Relaxed surfaces of Bi2Sn2O7 (P212121)

Miller indices refer to the conventional cell with roughly a = 7.6 Å, b = 7.6 Å, c = 10.7 Å. A slab's termination, or an adsorbate's site, needn't be the most stable one. Unless it was free, the lattice is the bulk crystal's, which may come from another functional.

A (100) slab (16 Bi, 56 O and 16 Sn atoms), relaxed in r2SCAN:
88
Lattice="7.5977 0 0 0 10.6932 0 0 0 30.5124" pbc="T T F"
O 3.052 1.407 7.262
O 0.04 1.014 7.492
Bi 5.925 10.399 7.67
Sn 1.738 0.008 7.857
O 0.294 9.203 8.016
O 3.223 9.329 8.024
Bi 3.563 2.343 9.061
O 5.654 8.6 9.205
O 5.311 0.896 9.318
O 5.991 4.421 9.48
O 1.742 3.857 9.564
O 1.837 7.222 9.619
Sn 3.666 8.201 9.598
O 2.053 0.831 9.699
Sn 0.016 8.111 9.663
Bi 7.435 2.889 9.788
O 4.116 6.479 10.591
Bi 2.19 5.381 11.1
O 7.093 6.781 11.069
O 0.373 9.397 11.143
O 3.474 9.398 11.202
Sn 5.676 5.277 11.28
Sn 1.878 0.033 11.581
Bi 5.461 0.244 11.712
O 7.195 3.937 11.78
O 4.066 4.155 11.873
O 0.388 1.339 11.956
O 3.489 1.304 11.952
Bi 7.357 7.799 13.104
O 5.748 6.199 13.204
O 1.604 6.641 13.224
O 5.669 1.931 13.301
Sn 7.583 2.705 13.39
Sn 3.771 2.765 13.362
O 5.417 9.47 13.39
O 1.875 3.557 13.463
O 1.987 9.961 13.47
Bi 3.585 8.306 13.651
O 7.26 4.205 14.769
O 4.249 4.055 14.891
O 0.317 1.431 15.008
O 3.36 1.551 15
Bi 1.603 5.286 14.978
Sn 5.681 5.503 15.17
Sn 1.917 0.157 15.343
O 7.28 6.777 15.504
O 4.238 6.898 15.512
Bi 5.995 10.633 15.535
O 3.349 9.402 15.621
O 0.338 9.552 15.744
Bi 4.013 2.959 16.861
O 5.61 4.614 17.042
O 5.723 8.903 17.05
O 2.18 4.123 17.123
Sn 0.014 8.052 17.122
O 1.928 7.277 17.211
Sn 3.827 8.111 17.151
O 1.849 0.853 17.308
O 5.994 1.294 17.288
Bi 0.241 2.452 17.408
O 4.109 6.651 18.56
O 7.209 6.685 18.556
O 3.532 9.502 18.64
O 0.403 9.284 18.732
Bi 2.137 5.59 18.8
Sn 5.719 5.38 18.931
Sn 1.921 10.623 19.232
O 4.124 4.051 19.311
Bi 5.408 0.034 19.412
O 0.505 1.434 19.443
O 7.225 4.05 19.369
O 3.482 1.132 19.921
Bi 0.163 8.235 20.724
Sn 7.581 2.764 20.849
O 5.545 6.178 20.813
O 5.761 1.876 20.893
Sn 3.932 2.854 20.915
O 5.855 9.203 20.948
O 1.606 9.767 21.033
O 2.287 6.243 21.194
O 1.944 3.253 21.308
Bi 4.035 7.689 21.451
O 7.304 3.856 22.496
O 4.374 3.983 22.489
Sn 5.86 5.355 22.655
Bi 1.673 5.052 22.842
O 7.557 6.361 23.02
O 4.545 6.753 23.25

A (112) slab (24 Bi, 84 O and 24 Sn atoms), relaxed in r2SCAN with the first 44 atoms held:
132
Lattice="10.7457 0 0 0.0019 15.1596 0 0 0 24.481" pbc="T T F"
O 4.124 10.955 11.029
O 1.242 14.737 11.02
O 3.933 3.303 11.101
O 1.419 4.157 11.108
O 1.443 7.083 11.093
O 3.941 7.953 11.058
O 1.448 11.695 11.138
O 3.924 0.359 11.164
Sn 5.352 1.838 11.42
Sn 5.401 9.371 11.441
Sn 10.739 13.129 11.394
Sn 0.007 5.652 11.476
Bi 10.608 1.458 11.562
Bi 5.723 5.609 11.592
Bi 10.404 9.407 11.643
Bi 5.478 12.849 11.599
O 6.765 0.351 11.736
O 9.349 4.154 11.741
O 6.609 3.408 11.842
O 9.505 7.224 11.876
O 6.664 7.796 11.87
O 6.638 10.958 11.883
O 9.454 11.59 11.883
O 9.49 14.697 11.889
Bi 2.579 3.864 12.998
Bi 2.821 7.616 12.976
O 8.896 1.79 13.17
O 7.264 5.585 13.213
O 3.964 5.725 13.164
O 8.812 9.405 13.228
O 7.214 13.191 13.199
Bi 3.025 0.115 13.346
Sn 8.064 3.657 13.277
O 0.843 5.462 13.348
O 4.533 9.223 13.316
O 1.132 9.443 13.301
Bi 2.334 11.434 13.338
O 0.793 13.056 13.322
Sn 8.03 15.074 13.309
O 4.617 1.701 13.351
O 1.552 1.773 13.39
Sn 8.077 7.472 13.356
Sn 8.05 11.318 13.38
O 4.093 13.006 13.461
O 6.864 8.192 7.186
O 9.277 11.979 7.162
O 6.819 0.523 7.285
O 9.265 4.333 7.31
O 9.659 7.303 7.286
O 6.474 11.112 7.325
O 6.51 3.526 7.418
O 9.578 14.908 7.472
Bi 5.09 5.269 7.709
Bi 0.37 9.113 7.658
Bi 5.027 12.907 7.717
Bi 0.249 1.475 7.781
Sn 5.423 1.827 7.854
Sn 10.696 5.615 7.856
Sn 5.435 9.418 7.865
Sn 10.673 13.215 7.874
O 4.019 3.318 8.038
O 1.357 7.119 8.017
O 4.123 0.333 8.129
O 1.258 4.139 8.073
O 4.146 7.923 8.066
O 4.024 10.917 8.055
O 1.215 11.707 8.137
O 1.344 14.697 8.057
Bi 8.085 7.63 8.796
Bi 8.099 11.392 8.797
Bi 7.916 0.01 9.024
Bi 8.107 3.843 9.006
O 9.52 9.397 9.063
O 6.585 5.571 9.245
O 6.527 13.115 9.227
O 9.638 1.666 9.439
O 3.586 5.566 9.406
O 1.821 9.356 9.396
O 1.8 1.789 9.458
Sn 2.618 3.7 9.488
Sn 2.749 7.468 9.454
Sn 2.638 11.267 9.52
O 3.543 13.161 9.455
Sn 2.738 15.08 9.544
O 6.29 1.848 9.637
O 9.754 13.111 9.648
O 9.855 5.699 9.651
O 6.339 9.371 9.651
O 6.647 3.391 14.777
O 9.533 7.152 14.775
O 6.566 10.944 14.771
O 9.486 14.77 14.778
O 9.24 4.11 14.944
O 6.886 0.369 14.986
O 6.861 7.894 14.985
O 9.253 11.741 15.015
Bi 10.534 1.584 15.104
Bi 5.579 5.333 15.143
Sn 0.02 5.522 15.24
Sn 5.321 9.32 15.218
Sn 10.741 13.213 15.248
Sn 5.411 1.824 15.281
Bi 10.576 9.015 15.275
Bi 5.536 12.819 15.253
O 1.41 11.688 15.516
O 3.982 0.334 15.551
O 1.308 3.95 15.603
O 4.035 7.728 15.551
O 4.258 3.5 15.809
O 1.148 7.197 15.819
O 4.172 11.003 15.792
O 1.17 14.891 15.754
O 9.155 1.806 16.737
O 6.957 5.588 16.712
O 8.988 9.349 16.689
O 7.138 13.129 16.741
Sn 2.678 3.736 16.963
Sn 2.721 7.496 16.968
Sn 2.649 11.331 17.016
Sn 2.687 15.153 16.995
Bi 7.663 0.276 17.083
Bi 8.474 4.052 17.066
O 10.05 5.4 17.127
Bi 7.527 7.863 17.149
O 5.929 9.182 17.14
O 6.05 1.608 17.174
Bi 8.597 11.669 17.174
O 10.218 12.988 17.175
O 2.245 9.396 17.549
O 3.043 5.609 17.642
O 3.079 13.259 17.593
O 2.371 1.873 17.684

A (111) slab (24 Bi, 84 O and 24 Sn atoms), relaxed in r2SCAN with the first 63 atoms held:
132
Lattice="10.7457 0 0 5.3738 11.9671 0 0 0 29.7514" pbc="T T F"
Bi 13.325 9.561 11.402
Sn 10.737 3.462 11.747
O 9.488 5.107 11.721
Sn 8.064 9.453 11.732
O 1.446 2.021 11.959
Bi 5.476 3.262 12.031
O 4.122 1.284 12.09
O 8.896 7.649 12.222
O 4.617 7.621 12.422
O 12.297 7.702 12.437
O 9.452 2.157 12.699
O 6.637 1.558 12.899
Sn 8.028 5.913 12.949
Bi 3.025 6.116 12.92
Sn 10.773 11.88 12.982
O 9.313 10.413 13.068
Bi 10.402 0.01 13.162
O 7.212 4.093 13.44
O 6.815 9.6 13.377
O 11.537 4.003 13.599
O 4.091 4 13.747
O 12.036 10.522 13.888
Bi 2.332 2.47 14.128
O 14.877 9.981 14.075
Sn 8.048 2.374 14.205
Sn 5.379 8.363 14.193
O 6.79 6.828 14.318
Bi 11.095 8.359 14.317
O 9.305 6.016 14.581
O 8.81 0.51 14.667
O 1.13 0.57 14.723
O 4.531 0.366 14.808
O 3.975 7.026 14.919
Bi 8.193 10.701 14.994
Sn 10.724 4.728 15.348
O 11.981 6.35 15.251
Sn 13.449 10.685 15.4
O 9.296 3.244 15.574
Bi 5.234 4.412 15.603
O 6.612 2.457 15.684
O 9.336 8.967 15.772
O 12.636 8.85 15.862
O 6.215 8.776 16.029
O 12.137 3.417 16.119
Bi 7.951 7.149 16.203
Sn 5.363 1.05 16.548
O 4.114 2.695 16.522
Sn 13.436 7.041 16.533
Bi 10.848 0.849 16.832
O 12.192 11.576 16.76
O 14.868 10.839 16.891
O 3.522 5.236 17.023
O 9.989 5.209 17.223
O 6.923 5.29 17.237
O 9.452 11.712 17.5
Sn 2.654 3.501 17.749
Bi 8.397 3.704 17.72
O 6.637 11.113 17.7
Sn 5.399 9.468 17.783
O 3.939 8.001 17.869
Bi 10.402 9.565 17.963
O 1.838 1.681 18.241
O 12.187 7.187 18.178
O 9.65 3.575 7.134
Bi 10.796 5.325 7.223
O 4.146 4.498 8.036
O 9.395 0.766 8.2
O 12.037 3.851 8.165
Sn 13.322 8.293 8.173
Bi 4.773 2.494 8.289
Sn 10.631 2.328 8.375
O 12.058 11.787 8.524
O 12.514 6.468 8.673
O 9.615 6.057 8.824
O 6.228 6.516 8.817
O 1.238 0.996 9.108
O 4.053 0.36 9.313
Sn 2.716 4.787 9.411
Bi 7.556 5.025 9.357
Bi 5.769 10.796 9.494
O 6.353 2.909 9.641
O 12.077 9.159 9.606
Sn 10.702 10.787 9.567
O 3.891 8.438 9.75
Bi 8.016 0.943 9.782
O 3.424 2.895 9.967
O 9.796 2.879 10.075
O 9.38 9.459 10.178
Sn 5.35 7.175 10.495
Sn 2.676 1.108 10.601
O 6.47 8.864 10.607
Bi 10.613 6.789 10.662
O 3.924 5.682 10.826
O 14.863 11.273 10.754
O 12.012 4.889 10.91
O 7.186 11.288 11.108
O 6.768 5.784 11.318
O 11.664 11.198 11.3
O 6.12 1.69 18.374
O 9.314 1.255 18.595
O 6.589 8.075 18.718
Sn 8.077 11.938 18.948
Bi 7.556 0.183 18.965
Bi 5.281 5.655 19.02
Sn 10.76 5.946 19.019
O 9.528 7.581 19.022
O 12.234 4.433 19.137
O 4.156 3.711 19.239
O 12.094 10.227 19.308
O 8.794 10.029 19.441
O 9.373 4.56 19.65
Bi 13.443 8.229 19.736
O 4.509 9.965 19.657
Sn 7.944 8.285 20.148
O 3.972 0.885 20.263
Sn 5.435 2.374 20.279
O 6.538 4.174 20.3
O 3.733 6.386 20.388
O 1.468 0.094 20.544
O 7.09 1.251 20.742
O 11.593 6.361 20.822
Bi 2.317 4.847 21.104
Bi 10.172 1.932 21.18
Sn 8.209 4.767 21.244
Sn 5.625 10.636 21.159
O 7.837 6.661 21.325
O 6.885 9.225 21.591
O 1.38 2.605 21.84
O 4.423 2.787 21.983
Bi 2.996 1.264 22.157
O 15.372 11.955 22.192
O 9.072 3.463 22.368
